Relaxed crystal structures

TaNbO5 (C2), relaxed in r2SCAN:
{"group": "C2", "cell": {"a": 12.81, "b": 4.878, "c": 5.552, "beta": 104.1}, "sites": [["Nb", "4c", 0.1394, 0.249, 0.0076], ["Ta", "4c", 0.1412, 0.76, 0.5106], ["O", "2a", 0, 0.1047, 0], ["O", "2b", 0, 0.8964, 0.5], ["O", "4c", 0.11, 0.4478, 0.7244], ["O", "4c", 0.1103, 0.5562, 0.2248], ["O", "4c", 0.2958, 0.4319, 0.1236], ["O", "4c", 0.294, 0.5725, 0.6207]]}

NbO(AsO4) (P212121), relaxed in r2SCAN:
{"group": "P2_12_12_1", "cell": {"a": 9.355, "b": 9.205, "c": 5.102}, "sites": [["Nb", "4a", 0.1502, 0.3976, 0.6245], ["As", "4a", 0.9657, 0.2142, 0.129], ["O", "4a", 0.2145, 0.5437, 0.8672], ["O", "4a", 0.0734, 0.2419, 0.3859], ["O", "4a", 1.0026, 0.3308, 0.8879], ["O", "4a", 0.2934, 0.2619, 0.7804], ["O", "4a", 0.012, 0.5412, 0.4739]]}

NbSbO5 (P-1), relaxed in r2SCAN:
{"group": "P-1", "cell": {"a": 6.904, "b": 4.838, "c": 5.479, "alpha": 89.44, "beta": 103.09, "gamma": 110.66}, "sites": [["Nb", "2i", 0.2592, 0.3898, 0.2793], ["Sb", "2i", 0.2959, 0.9012, 0.7804], ["O", "2i", -0.0097, 0.0951, 0.2469], ["O", "2i", 0.2205, 0.5448, 0.9692], ["O", "2i", 0.2098, 0.6709, 0.4633], ["O", "2i", 0.5938, 0.7273, 0.3807], ["O", "2i", 0.593, 0.8742, 0.8758]]}
